Relaxed structures: Fd-3m C(100) on P-3m1 CaMg2N2(0001)

5 cells of C(100) on 3 of CaMg2N2(0001), with [001] along [11-20]; the film is strained by +2.9% and −1.0% in the plane and +0.0% along its normal. The learned potential PET-MAD placed the film on the substrate, for up to three pairs of terminations. DFT then relaxed up to 6 Å on each side of the interface, with the rest of the substrate held and the rest of the film rigid, and the same atoms of each slab alone.

The interface (C80Ca9H10Mg18N18), relaxed in r2SCAN+rVV10:
135
Lattice="3.5231 0 0 -1.7616 9.1534 0 0 0 46.08" pbc="T T F"
Mg 1.762 1.019 6.586
Mg 0 4.07 6.586
Mg 1.762 7.121 6.586
N 0.001 2.035 7.177
N 1.762 5.086 7.177
N 0.001 8.137 7.177
Ca 0.007 0.004 8.779
Ca 1.768 3.055 8.779
Ca 0.007 6.106 8.779
N 1.763 1.017 10.405
N 0.001 4.068 10.405
N 1.763 7.119 10.405
Mg 0.001 2.034 10.95
Mg 1.762 5.085 10.95
Mg 0.001 8.136 10.95
Mg 1.762 1.017 12.639
Mg 0 4.068 12.639
Mg 1.762 7.119 12.639
N 0 2.034 13.197
N 1.762 5.085 13.197
N 0 8.136 13.197
Ca 0 0 14.814
Ca 1.762 3.051 14.814
Ca 0 6.102 14.814
N 1.762 1.017 16.431
N 0 4.068 16.431
N 1.762 7.119 16.431
Mg 0 2.034 16.989
Mg 1.762 5.085 16.989
Mg 0 8.136 16.989
Mg 1.76 1.013 18.696
Mg -0.003 4.061 18.693
Mg 1.764 7.123 18.7
N 1.76 5.079 19.216
N 0 8.145 19.246
N -0.002 2.023 19.25
Ca 0.021 6.096 20.849
Ca 1.75 3.048 20.881
Ca 1.76 9.138 20.909
N 0.02 4.063 22.338
N 1.771 7.099 22.319
N 1.688 0.995 22.522
Mg 1.79 5.09 23.038
Mg 0.012 8.067 23.116
Mg -0.062 2.105 23.206
C 2.523 2.071 25.183
C 2.039 5.268 25.327
C 0.985 7.848 25.33
C 1.03 4.23 25.364
C -1.549 8.883 25.384
C 3.171 1.017 26.012
C 1.582 2.912 25.987
C 1.504 6.553 26.039
C -0.232 4.746 26.055
C -0.281 8.375 26.066
C 0.626 1.983 26.908
C 2.305 0.18 26.991
C 2.47 3.786 26.981
C 0.574 5.711 26.976
C -1.095 7.4 26.978
C -0.236 2.877 27.844
C 1.512 4.734 27.844
C 1.481 1.075 27.854
C -0.263 6.553 27.894
C 1.485 8.377 27.853
C 0.605 0.149 28.741
C 2.386 1.978 28.742
C 0.637 3.806 28.738
C 2.382 5.633 28.757
C 0.62 7.469 28.757
C 3.265 1.062 29.634
C 1.503 2.893 29.634
C -0.258 4.723 29.634
C 1.503 6.554 29.634
C -0.258 8.385 29.634
C 2.384 0.147 30.524
C 0.623 1.977 30.524
C 2.384 3.808 30.524
C 0.623 5.639 30.524
C -1.139 7.469 30.524
C 1.503 1.062 31.413
C -0.258 2.893 31.413
C 1.503 4.723 31.413
C -0.258 6.554 31.413
C 1.503 8.385 31.413
C 0.623 0.147 32.303
C 2.384 1.977 32.303
C 0.623 3.808 32.303
C 2.384 5.639 32.303
C 0.623 7.469 32.303
C 3.265 1.062 33.192
C 1.503 2.893 33.192
C -0.258 4.723 33.192
C 1.503 6.554 33.192
C -0.258 8.385 33.192
C 2.384 0.147 34.081
C 0.623 1.977 34.081
C 2.384 3.808 34.081
C 0.623 5.639 34.081
C -1.139 7.469 34.081
C 1.504 1.062 34.966
C -0.258 2.893 34.966
C 1.504 4.723 34.966
C -0.258 6.554 34.966
C 1.504 8.385 34.966
C 0.623 0.147 35.853
C 2.384 1.978 35.853
C 0.623 3.808 35.853
C 2.384 5.639 35.853
C 0.623 7.47 35.853
C 3.264 1.061 36.735
C 1.502 2.892 36.735
C -0.259 4.723 36.735
C 1.502 6.553 36.735
C -0.259 8.384 36.735
C 2.383 0.141 37.634
C 0.621 1.972 37.634
C 2.383 3.803 37.634
C 0.621 5.634 37.634
C -1.14 7.464 37.634
C 1.606 1.165 38.469
C -0.155 2.995 38.469
C 1.606 4.826 38.469
C -0.155 6.657 38.469
C 1.606 8.488 38.469
H 2.365 1.819 38.74
H 0.603 3.65 38.74
H 2.365 5.481 38.74
H 0.603 7.311 38.74
H -1.158 9.142 38.74
H 1.275 0.905 39.474
H -0.486 2.736 39.474
H 1.275 4.566 39.474
H -0.486 6.397 39.474
H 1.275 8.228 39.474
